Relaxed structures: P63/mmc InSe(0001) on Fd-3m Si(111)

1 cell of InSe(0001) on 1 of Si(111), with [2-1-10] along [10-1]; the film is strained by −4.6% and −4.6% in the plane and +2.7% along its normal. The learned potential PET-MAD placed the film on the substrate, for up to three pairs of terminations. DFT then relaxed up to 6 Å on each side of the interface, with the rest of the substrate held and the rest of the film rigid, and the same atoms of each slab alone.

The interface (1 H, 6 In, 6 Se and 16 Si atoms), relaxed in r2SCAN+rVV10:
29
Lattice="3.8403 0 0 -1.9202 3.3258 0 0 0 64" pbc="T T F"
H 0.012 0.006 7.389
Si 0.009 0.004 8.883
Si 1.928 1.111 9.639
Si 1.929 1.112 11.988
Si 0.01 2.22 12.767
Si 0 2.217 15.114
Si 0 0 15.898
Si 0 0 18.25
Si 1.92 1.109 19.034
Si 1.92 1.109 21.385
Si 0 2.217 22.169
Si 0 2.217 24.521
Si 0 0 25.305
Si 1.927 3.283 27.657
Si 1.927 1.061 28.442
Si 1.942 1.036 30.804
Si 0.023 2.138 31.573
Se 0.011 2.019 33.884
In 1.923 0.882 35.613
In -0.117 2.04 37.9
Se 1.802 3.148 39.298
Se -0.111 2.033 42.467
In 1.809 3.142 43.835
In 1.81 3.144 46.612
Se -0.111 2.036 47.979
Se 1.815 3.141 51.148
In -0.106 2.033 52.515
In -0.1 2.035 55.288
Se 1.822 3.142 56.655

The strained slab of P63/mmc InSe(0001) alone (6 In and 6 Se atoms), relaxed in r2SCAN+rVV10:
12
Lattice="3.8403 0 0 -1.9202 3.3258 0 0 0 36" pbc="T T F"
Se 1.902 2.528 6.568
In -0.019 1.42 7.936
In -0.022 1.416 10.71
Se 1.898 2.526 12.075
Se -0.015 1.411 15.244
In 1.905 2.52 16.612
In 1.906 2.522 19.389
Se -0.014 1.414 20.756
Se 1.911 2.519 23.924
In -0.01 1.411 25.292
In -0.004 1.413 28.065
Se 1.918 2.52 29.432
